Relaxed structures from a DFT study of these cases:
- Sn on Ga's site near the interface of amorphous Al2O3 on amorphous InGa3Zn2O8
- Sn on Ga's site with added H near the interface of amorphous Al2O3 on amorphous InGa3Zn2O8

They can include metastable forms and reference structures, such as a clean host or a free molecule. Learned potentials proposed many of the starting structures, and made any amorphous part.

A periodic cell (Al52Ga29HIn10O158SnZn20), relaxed in r2SCAN:
271
Lattice="11 0 0 0 11 0 0 0 25.3497" pbc="T T T"
Ga 8.393 3.906 0.224
O 7.917 9.394 0.228
O 0.325 9.93 0.306
In 2.54 3.922 0.424
Zn 7.647 0.358 0.702
Zn 3.643 0.683 0.682
O 5.651 7.201 0.729
Ga 5.572 5.236 0.937
Ga 9.631 9.105 0.936
Ga 3.467 7.353 0.998
O 8.986 5.47 1.117
O 5.824 3.193 1.198
O 3.717 5.481 1.152
In 0.008 6.21 1.21
O 1.55 7.742 1.193
O 3.009 2.301 1.647
O 9.009 2.812 1.596
Zn 10.952 2.894 1.701
O 3.324 10.119 1.734
O 0.397 1.016 1.81
Zn 1.476 9.72 1.932
O 6.315 0.341 2.121
O 9.044 10.579 2.132
O 0.811 4.505 2.288
O 9.907 7.797 2.318
Ga 6.059 2.07 2.595
Zn 8.34 6.376 2.742
O 6.051 5.491 2.767
O 3.977 7.833 2.756
O 7.312 7.996 3.037
Ga 10.319 0.395 3.212
Zn 8.714 3.592 3.294
Ga 5.674 7.279 3.258
Ga 2.815 1.994 3.419
In 7.345 10.013 3.416
Ga 3.899 9.878 3.453
O 0.409 9.836 3.626
O 4.65 2.509 3.813
Zn 4.79 4.539 3.833
O 7.284 2.394 3.941
O 1.011 6.766 3.883
Ga 1.299 4.859 4.031
Ga 10.734 8.08 3.957
O 2.867 0.342 4.127
O 9.974 1.888 4.317
O 8.739 5.196 4.267
Zn 2.863 7.174 4.313
O 5.496 9.824 4.347
O 1.762 2.987 4.502
O 3.149 5.237 4.62
O 8.697 10.665 4.911
O 3.096 8.925 5.038
O 5.291 7.237 5.1
Zn 1.686 10.267 5.166
Ga 8.276 1.485 5.276
Ga 5.466 2.39 5.52
O 5.875 4.212 5.566
O 9.985 7.942 5.599
Zn 10.61 3.01 5.849
O 0.524 4.737 5.765
Ga 4.848 8.902 5.946
O 6.621 1.12 6.124
In 7.771 4.974 6.13
Zn 4.784 5.863 6.275
In 2.419 3.837 6.441
O 8.686 2.872 6.558
Zn 10.739 6.332 6.579
O 3.993 2.41 6.655
In 9.041 9.471 6.652
O 0.585 10.229 6.682
O 4.644 10.497 6.986
O 6.979 9.036 7.06
O 0.897 2.496 7.35
O 9.17 5.673 7.414
Ga 6.452 10.809 7.522
Zn 1.421 0.63 7.64
O 3.597 5.108 7.609
O 6.287 5.916 7.576
O 1.209 7.083 7.595
O 4.269 8.05 7.677
Ga 0.716 8.777 7.943
O 8.452 0.205 7.966
Ga 4.357 1.86 8.356
O 9.983 9.104 8.547
In 7.949 2.307 8.581
Zn 2.89 6.779 8.563
Ga 3.871 9.766 8.557
O 6.059 1.274 8.742
In 6.198 7.753 8.707
O 3.05 0.679 8.77
Ga 5.274 4.827 8.807
O 2.09 9.354 8.978
Ga 0.268 2.691 9.108
Zn 8.853 5.32 9.228
O 0.159 0.778 9.437
O 6.999 4.126 9.39
O 4.351 3.294 9.529
O 9.599 3.256 9.542
O 5.58 9.732 9.482
Ga 9.514 10.689 9.567
O 1.484 3.902 9.787
O 4.657 6.331 9.771
O 7.594 6.977 10.079
Zn 1.838 10.989 10.249
O 10.112 6.276 10.442
Zn 6.285 0.258 10.541
O 8.241 0.917 10.465
Ga 2.98 3.281 10.737
O 2.215 6.851 10.81
Ga 9.049 7.653 10.991
Zn 6.984 5.176 11.149
O 9.592 9.433 11.129
In 0.721 5.307 11.229
O 3.008 9.866 11.295
O 2.472 1.652 11.398
Ga 4.007 6.253 11.539
In 9.249 2.37 11.663
Ga 2.275 8.368 11.942
O 3.234 4.534 12.045
O 5.388 0.998 12.084
O 0.051 3.359 12.147
O 8.314 4.214 12.143
O 10.621 0.675 12.283
O 5.65 5.828 12.308
Zn 3.689 0.234 12.468
Ga 1.161 1.577 12.723
Ga 10.431 9.893 12.745
O 8.471 7.664 12.823
O 3.617 7.552 12.953
O 0.707 8.462 13.015
Sn 6.342 8.655 13.094
H 8.299 6.77 13.165
O 0.495 5.646 13.293
Zn 4.709 4.414 13.371
O 2.026 0.06 13.521
Ga 6.383 1.484 13.564
O 8.306 1.844 13.668
O 6.243 3.372 13.751
Al 0.172 4.021 13.92
Al 7.935 4.007 13.851
O 6.694 10.515 14.042
O 1.276 2.651 14.137
Al 0.689 7.09 14.234
O 9.773 10.171 14.453
O 9.553 3.912 14.653
O 7.59 5.631 14.718
Al 3.785 7.485 14.788
O 4.284 5.679 14.941
Ga 9.377 0.956 14.956
O 5.803 7.687 15.007
O 3.412 9.286 15.118
O 2.13 6.771 15.157
Al 2.089 10.497 15.165
O 10.347 7.317 15.318
O 5.581 1.45 15.356
O 3.277 3.438 15.603
Al 5.951 5.856 15.56
Al 6.497 0.003 15.711
O 0.825 4.296 15.84
Al 2.615 5.114 15.792
Al 8.775 6.552 15.796
Al 1.633 2.538 15.876
Al 10.011 9.037 15.887
O 0.731 9.681 16.047
O 2.384 0.947 16.104
O 10.574 1.878 16.09
O 8.34 8.312 16.082
O 8.157 0.313 16.241
Al 4.806 2.811 16.23
Al 9.936 3.607 16.438
O 5.886 4.227 16.486
O 5.733 9.775 16.622
Al 6.682 8.264 16.727
Al 4.079 9.303 16.774
O 9.088 5.209 16.936
O 8.181 2.9 17.027
O 4.114 7.584 16.986
O 6.859 6.448 17.094
Al 7.409 4.458 17.364
O 2.649 5.315 17.559
Al 8.082 1.304 17.706
O 4.392 2.046 17.749
O 2.976 10.189 17.696
O 1.662 2.604 17.803
Al 1.211 9.65 17.797
Al 2.8 1.04 17.955
Al 2.945 6.957 18.143
O 10.451 3.526 18.242
O 1.51 7.973 18.222
O 10.327 9.17 18.184
O 6.593 0.64 18.362
Al 1.322 4.368 18.372
Al 0.057 1.845 18.547
O 6.967 8.562 18.475
O 1.016 0.252 18.599
O 0.256 5.77 18.628
O 9.479 0.905 18.666
Al 7.379 6.873 18.941
Al 9.597 5.101 18.974
Al 10.878 7.48 18.98
O 7.62 4.842 19.079
O 9.123 6.904 19.081
Al 5.216 1.594 19.268
Al 6.481 10.073 19.421
Al 9.587 10.283 19.409
O 3.495 0.943 19.716
O 4.83 9.37 19.664
O 3.569 6.811 19.77
O 6.104 2.937 20.148
O 2.024 4.273 20.085
O 6.072 6.47 20.078
O 8.073 10.104 20.249
O 0.615 1.937 20.266
Al 1.113 0.191 20.501
Al 6.262 4.731 20.532
Al 5.02 7.849 20.64
O 2.204 9.756 20.608
O 5.825 0.488 20.658
O 9.895 4.74 20.695
O 0.298 7.528 20.705
Al 3.881 10.468 20.707
Al 3.063 5.527 20.84
O 10.567 10.365 20.827
Al 1.448 3.058 21.264
O 4.497 4.632 21.394
Al 6.696 1.834 21.505
Al 0.162 5.853 21.56
Al 1.838 8.178 21.556
O 6.372 8.607 21.61
O 1.921 6.279 21.946
O 3.712 8.222 21.889
Al 7.731 9.592 21.917
O 8.376 2.368 21.971
O 7.306 4.914 22.033
Al 8.983 4.23 22.153
O 1.142 0.445 22.298
O 2.822 2.479 22.276
O 0.541 4.008 22.401
O 4.03 10.937 22.505
Al 10.757 10.216 22.629
Al 4.258 3.433 22.679
O 9.222 9.083 22.741
O 9.901 6.052 22.798
O 7.231 0.13 22.863
O 5.746 2.496 22.853
Al 2.613 0.854 23.071
O 0.946 8.866 23.06
O 5.112 6.41 23.431
Al 8.579 1.4 23.471
Al 6.69 5.796 23.451
Al 4.333 7.937 23.49
Al 5.5 10.825 23.535
Al 9.36 7.5 23.565
O 10.067 0.505 23.905
O 9.356 3.761 23.936
Al 0.12 3.987 24.075
O 7.689 7.139 24.052
O 5.507 9.165 24.155
O 4.145 3.533 24.435
O 3.004 8.048 24.643
O 2.187 0.579 24.721
Al 5.791 2.619 24.77
O 6.729 4.598 24.82
Al 1.179 8.429 24.799
O 5.192 0.898 24.889
O 7.617 1.945 24.864
O 1.01 5.195 24.976
O 10.386 7.739 24.995
O 0.588 2.623 25.103
Al 6.697 8.222 25.089
Al 0.487 0.781 25.272

A periodic cell (Al52Ga29HIn10O158SnZn20), relaxed in r2SCAN:
271
Lattice="11 0 0 0 11 0 0 0 25.3497" pbc="T T T"
Ga 8.398 3.906 0.222
O 7.915 9.397 0.224
O 0.332 9.933 0.297
In 2.548 3.923 0.417
Zn 7.638 0.362 0.692
Zn 3.651 0.675 0.676
O 5.656 7.199 0.722
Ga 5.576 5.236 0.944
Ga 9.637 9.111 0.918
Ga 3.476 7.357 0.997
O 3.72 5.483 1.148
O 8.993 5.471 1.115
O 5.828 3.197 1.197
In 0.014 6.213 1.195
O 1.556 7.746 1.186
O 3.02 2.299 1.635
O 9.015 2.815 1.597
Zn 10.956 2.898 1.691
O 3.344 10.098 1.717
O 0.404 1.02 1.803
Zn 1.49 9.729 1.919
O 6.311 0.356 2.117
O 9.049 10.584 2.119
O 0.817 4.508 2.278
O 9.909 7.801 2.295
Ga 6.055 2.083 2.603
Zn 8.351 6.374 2.744
O 6.044 5.489 2.779
O 3.985 7.821 2.764
O 7.318 7.986 3.043
Ga 10.322 0.401 3.2
Zn 8.719 3.588 3.298
Ga 5.68 7.275 3.282
Ga 2.82 2.005 3.409
Ga 3.918 9.862 3.442
In 7.343 10.011 3.382
O 0.42 9.846 3.608
O 4.646 2.529 3.822
O 7.278 2.409 3.946
Zn 4.787 4.556 3.862
O 1.016 6.768 3.871
Ga 10.748 8.091 3.922
Ga 1.294 4.859 4.024
O 2.903 0.345 4.095
O 9.96 1.881 4.317
O 8.724 5.192 4.275
Zn 2.86 7.179 4.33
O 5.512 9.804 4.341
O 1.761 2.987 4.495
O 3.138 5.241 4.65
O 8.667 10.67 4.893
O 3.117 8.927 5.04
O 5.295 7.224 5.122
Zn 1.723 10.29 5.138
Ga 8.251 1.485 5.281
Ga 5.434 2.393 5.54
O 9.96 7.937 5.54
O 5.847 4.215 5.605
O 0.499 4.733 5.748
Zn 10.603 2.996 5.84
Ga 4.878 8.899 5.962
O 6.591 1.12 6.126
In 7.746 4.969 6.137
Zn 4.761 5.885 6.324
In 2.402 3.862 6.446
Zn 10.708 6.341 6.528
O 8.672 2.876 6.561
In 8.946 9.425 6.581
O 0.625 10.28 6.637
O 3.96 2.417 6.675
O 6.897 9.023 7.038
O 4.608 10.489 6.991
O 0.891 2.517 7.348
O 9.131 5.731 7.402
O 1.193 7.09 7.523
Ga 6.413 10.813 7.539
Zn 1.446 0.655 7.623
O 6.261 5.924 7.622
O 3.569 5.12 7.654
O 4.247 8.032 7.727
Ga 0.699 8.795 7.843
O 8.403 0.201 7.94
Ga 4.325 1.865 8.378
O 9.951 9.097 8.382
In 7.931 2.302 8.588
Zn 2.824 6.795 8.581
Ga 3.839 9.76 8.567
O 6.032 1.29 8.747
O 3.036 0.666 8.795
Ga 5.238 4.812 8.836
In 6.167 7.747 8.761
O 2.046 9.336 8.943
Ga 0.245 2.693 9.103
Zn 8.916 5.295 9.202
O 0.139 0.798 9.42
O 6.974 4.118 9.384
O 9.581 3.284 9.519
O 5.578 9.749 9.471
Ga 9.528 10.677 9.471
O 4.304 3.281 9.568
O 1.454 3.902 9.802
O 4.684 6.288 9.866
O 7.539 7.042 10.211
Zn 1.776 10.934 10.237
O 8.23 0.913 10.443
Zn 6.283 0.272 10.537
O 10.032 6.287 10.48
Ga 2.913 3.228 10.762
O 2.164 6.809 10.779
O 9.851 9.462 10.894
Ga 9.057 7.754 11.013
Zn 7.099 5.198 11.084
In 0.635 5.288 11.226
O 2.994 9.82 11.251
O 2.387 1.602 11.408
Ga 3.901 6.196 11.552
In 9.221 2.312 11.7
Ga 2.22 8.352 11.928
O 5.388 0.943 12.113
O 10.993 3.35 12.137
O 3.24 4.475 12.074
O 8.252 4.146 12.154
O 5.631 5.676 12.319
Zn 3.677 0.184 12.434
O 10.474 0.611 12.453
Ga 1.089 1.439 12.76
O 8.722 8.286 12.813
Ga 10.145 9.709 12.787
O 3.596 7.496 12.909
H 5.982 6.31 12.956
O 0.689 8.436 13.011
Sn 6.643 8.771 13.146
O 0.538 5.62 13.289
O 2.062 0.011 13.518
Ga 6.359 1.487 13.596
Zn 4.471 4.191 13.562
O 8.267 1.903 13.746
O 6.162 3.36 13.767
Al 0.163 3.999 13.899
Al 7.895 3.966 13.872
O 1.252 2.609 14.105
O 6.796 10.571 14.092
Al 0.704 7.083 14.219
O 9.807 10.17 14.585
O 9.549 3.962 14.657
O 7.522 5.583 14.739
Al 3.812 7.489 14.746
O 4.286 5.677 14.931
Ga 9.393 0.942 14.969
O 5.818 7.655 15.03
O 2.15 6.782 15.146
O 3.456 9.274 15.102
Al 2.109 10.463 15.162
O 10.379 7.293 15.322
O 5.562 1.426 15.383
O 3.305 3.437 15.51
Al 5.922 5.845 15.629
Al 8.805 6.511 15.691
Al 6.523 0.021 15.774
Al 1.604 2.519 15.849
O 0.856 4.291 15.807
Al 2.593 5.125 15.783
Al 10.043 9 15.972
O 2.378 0.939 16.088
O 10.583 1.906 16.097
O 8.345 8.245 16.071
O 0.796 9.62 16.057
Al 4.803 2.799 16.243
O 8.17 0.345 16.285
Al 9.915 3.623 16.438
O 5.861 4.211 16.529
O 5.761 9.751 16.621
Al 6.697 8.227 16.733
Al 4.106 9.283 16.765
O 9.079 5.233 16.929
O 8.178 2.927 17.039
O 4.124 7.572 17.006
O 6.806 6.418 17.163
Al 7.402 4.49 17.378
O 2.654 5.303 17.549
Al 8.082 1.337 17.733
O 3.01 10.19 17.681
O 4.371 2.054 17.757
O 1.67 2.606 17.78
Al 1.257 9.64 17.791
Al 2.799 1.035 17.941
Al 2.954 6.946 18.149
O 10.316 9.165 18.128
O 10.461 3.536 18.233
O 1.523 7.971 18.253
O 6.582 0.651 18.354
Al 1.325 4.363 18.37
Al 0.065 1.847 18.522
O 6.994 8.565 18.479
O 1.026 0.244 18.576
O 0.264 5.77 18.62
O 9.489 0.918 18.671
Al 9.602 5.105 18.978
Al 7.389 6.875 18.957
Al 10.885 7.473 18.983
O 7.641 4.835 19.1
O 9.134 6.907 19.108
Al 5.206 1.595 19.272
Al 6.486 10.07 19.416
Al 9.593 10.282 19.383
O 3.488 0.935 19.715
O 4.837 9.363 19.656
O 3.583 6.798 19.773
O 6.107 2.931 20.148
O 2.032 4.27 20.08
O 6.086 6.468 20.097
O 0.63 1.934 20.242
O 8.084 10.124 20.238
Al 1.128 0.188 20.48
Al 6.275 4.726 20.536
Al 5.03 7.846 20.638
O 2.213 9.75 20.597
O 5.823 0.483 20.654
O 9.913 4.733 20.695
O 0.306 7.523 20.707
Al 3.891 10.461 20.703
Al 3.074 5.518 20.843
O 10.585 10.348 20.797
Al 1.454 3.05 21.255
O 4.506 4.624 21.394
Al 6.704 1.825 21.503
Al 1.848 8.175 21.549
Al 0.174 5.847 21.561
O 6.382 8.623 21.597
O 1.932 6.275 21.946
O 3.721 8.225 21.884
Al 7.742 9.603 21.904
O 8.385 2.368 21.962
O 7.316 4.908 22.037
Al 8.992 4.227 22.148
O 1.146 0.446 22.278
O 2.83 2.473 22.267
O 0.554 4.001 22.397
O 4.035 10.933 22.501
Al 10.766 10.215 22.608
Al 4.265 3.424 22.675
O 9.231 9.085 22.726
O 9.911 6.045 22.798
O 7.239 0.138 22.853
O 5.754 2.489 22.851
Al 2.616 0.849 23.06
O 0.958 8.87 23.05
O 5.123 6.414 23.419
Al 8.592 1.411 23.466
Al 6.697 5.795 23.45
Al 4.339 7.938 23.486
Al 5.507 10.825 23.527
Al 9.368 7.5 23.551
O 10.077 0.507 23.892
O 9.364 3.75 23.932
O 7.698 7.141 24.044
Al 0.127 3.984 24.068
O 5.514 9.165 24.147
O 4.152 3.529 24.43
O 3.011 8.047 24.638
O 2.193 0.576 24.711
Al 5.797 2.619 24.768
O 6.736 4.6 24.822
Al 1.188 8.432 24.791
O 5.203 0.895 24.886
O 7.624 1.95 24.86
O 1.017 5.194 24.968
O 10.394 7.743 24.979
O 0.596 2.622 25.097
Al 6.701 8.22 25.081
Al 0.494 0.782 25.262

A periodic cell (Al52Ga29HIn10O158SnZn20), relaxed in r2SCAN:
271
Lattice="11 0 0 0 11 0 0 0 25.3497" pbc="T T T"
Ga 8.399 3.899 0.217
O 7.924 9.395 0.22
O 0.331 9.933 0.298
In 2.546 3.928 0.413
Zn 7.654 0.358 0.68
Zn 3.649 0.678 0.665
O 5.67 7.205 0.733
Ga 5.58 5.235 0.923
Ga 9.641 9.106 0.922
Ga 3.47 7.358 0.986
O 3.727 5.487 1.139
O 8.999 5.463 1.11
O 5.831 3.19 1.189
In 0.016 6.211 1.188
O 1.557 7.745 1.181
O 3.024 2.302 1.623
O 9.017 2.806 1.59
Zn 10.958 2.895 1.691
O 3.341 10.104 1.704
O 0.412 1.018 1.806
Zn 1.49 9.73 1.918
O 6.321 0.337 2.097
O 9.06 10.583 2.115
O 0.825 4.505 2.264
O 9.921 7.795 2.3
Ga 6.069 2.064 2.582
Zn 8.363 6.368 2.742
O 3.994 7.831 2.74
O 6.069 5.48 2.752
O 7.335 7.989 3.025
Ga 10.331 0.394 3.204
Ga 5.695 7.271 3.222
Zn 8.719 3.582 3.289
Ga 2.827 1.992 3.391
Ga 3.926 9.862 3.423
In 7.36 10.009 3.378
O 0.426 9.838 3.612
O 4.659 2.508 3.801
Zn 4.805 4.53 3.811
O 7.293 2.38 3.928
O 1.038 6.768 3.863
Ga 10.761 8.079 3.93
Ga 1.309 4.862 4.006
O 2.903 0.338 4.086
O 9.977 1.882 4.315
O 8.75 5.182 4.268
Zn 2.89 7.168 4.306
O 5.521 9.829 4.325
O 1.764 2.976 4.472
O 3.16 5.225 4.589
O 8.699 10.662 4.886
O 3.13 8.922 5.017
O 5.315 7.232 5.068
Zn 1.734 10.277 5.137
Ga 8.278 1.478 5.273
Ga 5.464 2.376 5.511
O 5.897 4.194 5.558
O 9.982 7.918 5.553
O 0.524 4.732 5.736
Zn 10.606 3.009 5.838
Ga 4.894 8.907 5.922
O 6.624 1.115 6.116
In 7.791 4.955 6.136
Zn 4.838 5.844 6.23
In 2.421 3.81 6.396
O 3.986 2.381 6.641
O 8.687 2.867 6.559
Zn 10.725 6.321 6.553
In 8.998 9.433 6.587
O 0.65 10.25 6.648
O 6.944 9.028 7.028
O 4.643 10.503 6.971
O 0.892 2.511 7.343
O 9.168 5.678 7.436
O 3.63 5.065 7.533
O 1.224 7.083 7.524
Ga 6.447 10.814 7.519
Zn 1.43 0.653 7.628
O 6.294 5.915 7.583
O 4.295 8.056 7.633
O 8.43 0.201 7.942
Ga 0.73 8.784 7.878
Ga 4.338 1.851 8.353
Zn 2.927 6.763 8.367
O 9.983 9.093 8.403
Ga 3.866 9.759 8.531
In 7.933 2.304 8.596
O 6.042 1.278 8.742
In 6.197 7.748 8.708
O 3.046 0.653 8.776
Ga 5.251 4.801 8.79
O 2.095 9.306 8.969
Ga 0.233 2.692 9.097
Zn 8.824 5.324 9.253
O 0.155 0.785 9.415
O 6.96 4.13 9.403
O 4.283 3.28 9.531
O 9.57 3.261 9.543
O 5.572 9.724 9.471
Ga 9.537 10.674 9.49
O 4.539 6.312 9.686
O 1.436 3.897 9.804
O 7.547 7.024 10.164
Zn 1.819 10.932 10.235
O 8.223 0.896 10.448
Zn 6.277 0.254 10.536
O 10.043 6.284 10.489
Ga 2.903 3.208 10.746
O 9.827 9.446 10.917
O 2.147 6.808 10.977
Ga 9.045 7.731 11.016
Zn 6.965 5.198 11.195
In 0.618 5.254 11.264
O 3.005 9.803 11.303
O 2.374 1.583 11.403
Ga 3.889 6.126 11.42
In 9.204 2.312 11.701
Ga 2.117 8.394 11.949
O 5.382 0.962 12.101
O 8.259 4.171 12.146
O 3.169 4.457 12.057
O 10.991 3.322 12.163
O 5.51 5.816 12.233
O 10.466 0.597 12.439
Zn 3.67 0.222 12.46
H 4.376 8.235 12.733
Ga 1.069 1.443 12.761
O 8.695 8.255 12.826
Ga 10.101 9.72 12.806
O 3.629 7.664 13.02
O 0.64 8.44 13.061
Sn 6.656 8.663 13.191
O 0.468 5.61 13.324
Zn 4.66 4.422 13.388
O 2.051 0.011 13.527
Ga 6.358 1.5 13.581
O 8.264 1.877 13.73
O 6.195 3.384 13.766
Al 0.151 3.979 13.935
Al 7.91 3.999 13.868
O 1.223 2.578 14.136
O 6.78 10.531 14.067
Al 0.664 7.067 14.25
O 9.793 10.173 14.604
O 9.534 3.922 14.678
O 7.557 5.603 14.752
Ga 9.378 0.949 14.986
O 4.283 5.687 14.967
Al 3.816 7.505 14.966
O 2.143 6.768 15.12
O 5.824 7.669 15.095
O 3.461 9.319 15.166
Al 2.097 10.477 15.176
O 5.553 1.423 15.354
O 10.377 7.3 15.383
O 3.267 3.424 15.574
Al 5.949 5.837 15.601
Al 6.509 0.005 15.732
Al 8.8 6.524 15.739
O 0.833 4.286 15.815
Al 2.596 5.099 15.775
Al 1.613 2.522 15.871
Al 10.037 9.015 16.007
O 2.37 0.935 16.115
O 10.562 1.891 16.137
O 8.34 8.261 16.093
O 0.791 9.632 16.075
Al 4.792 2.8 16.223
O 8.14 0.35 16.283
Al 9.9 3.611 16.459
O 5.868 4.205 16.511
O 5.765 9.771 16.655
Al 6.698 8.237 16.752
Al 4.106 9.346 16.83
O 9.073 5.227 16.953
O 4.049 7.607 16.974
O 8.168 2.925 17.064
O 6.8 6.417 17.171
Al 7.387 4.485 17.39
O 2.629 5.318 17.543
Al 8.061 1.331 17.738
O 4.381 2.046 17.749
O 2.993 10.213 17.746
O 1.659 2.608 17.801
Al 1.243 9.659 17.81
Al 2.792 1.059 17.961
Al 2.912 6.951 18.15
O 10.294 9.175 18.129
O 10.455 3.543 18.248
O 1.497 7.988 18.265
O 6.577 0.652 18.388
Al 1.312 4.368 18.373
Al 0.046 1.851 18.529
O 6.973 8.557 18.5
O 0.997 0.251 18.596
O 0.257 5.78 18.634
O 9.468 0.924 18.682
Al 9.594 5.108 18.98
Al 7.375 6.867 18.967
Al 10.865 7.481 18.993
O 7.625 4.84 19.112
O 9.12 6.91 19.111
Al 5.202 1.601 19.275
Al 6.477 10.072 19.434
Al 9.583 10.294 19.392
O 4.818 9.372 19.646
O 3.478 0.965 19.73
O 3.575 6.804 19.757
O 2.031 4.274 20.078
O 6.072 6.47 20.11
O 6.099 2.932 20.156
O 8.077 10.128 20.248
O 0.612 1.942 20.254
Al 1.112 0.198 20.492
Al 6.265 4.727 20.543
Al 5.017 7.854 20.631
O 2.207 9.764 20.608
O 5.8 0.481 20.67
O 9.903 4.739 20.698
O 0.29 7.534 20.716
Al 3.885 10.481 20.703
Al 3.069 5.527 20.837
O 10.574 10.351 20.807
Al 1.453 3.056 21.254
O 4.497 4.632 21.398
Al 6.696 1.823 21.506
Al 0.167 5.851 21.562
Al 1.838 8.183 21.551
O 6.366 8.64 21.589
O 1.925 6.284 21.937
O 3.714 8.217 21.88
Al 7.736 9.605 21.91
O 8.378 2.369 21.959
O 7.311 4.909 22.039
Al 8.985 4.224 22.146
O 1.132 0.453 22.288
O 2.824 2.476 22.272
O 0.555 4.01 22.394
O 4.022 10.929 22.508
Al 10.757 10.217 22.615
Al 4.259 3.428 22.675
O 9.224 9.086 22.731
O 9.908 6.045 22.804
O 7.235 0.142 22.855
O 5.749 2.494 22.852
Al 2.607 0.852 23.062
O 0.951 8.875 23.053
Al 6.697 5.798 23.449
O 5.122 6.417 23.436
Al 8.591 1.417 23.464
Al 4.338 7.942 23.48
Al 5.501 10.825 23.523
Al 9.367 7.501 23.554
O 10.069 0.507 23.9
O 9.363 3.743 23.926
O 7.696 7.144 24.041
Al 0.126 3.985 24.064
O 5.515 9.165 24.145
O 4.152 3.535 24.43
O 3.01 8.053 24.631
O 2.187 0.577 24.712
Al 5.794 2.617 24.763
O 6.74 4.601 24.817
Al 1.186 8.436 24.79
O 5.2 0.896 24.881
O 7.622 1.952 24.857
O 1.019 5.197 24.959
O 10.393 7.743 24.981
O 0.592 2.624 25.095
Al 6.704 8.223 25.079
Al 0.49 0.783 25.264
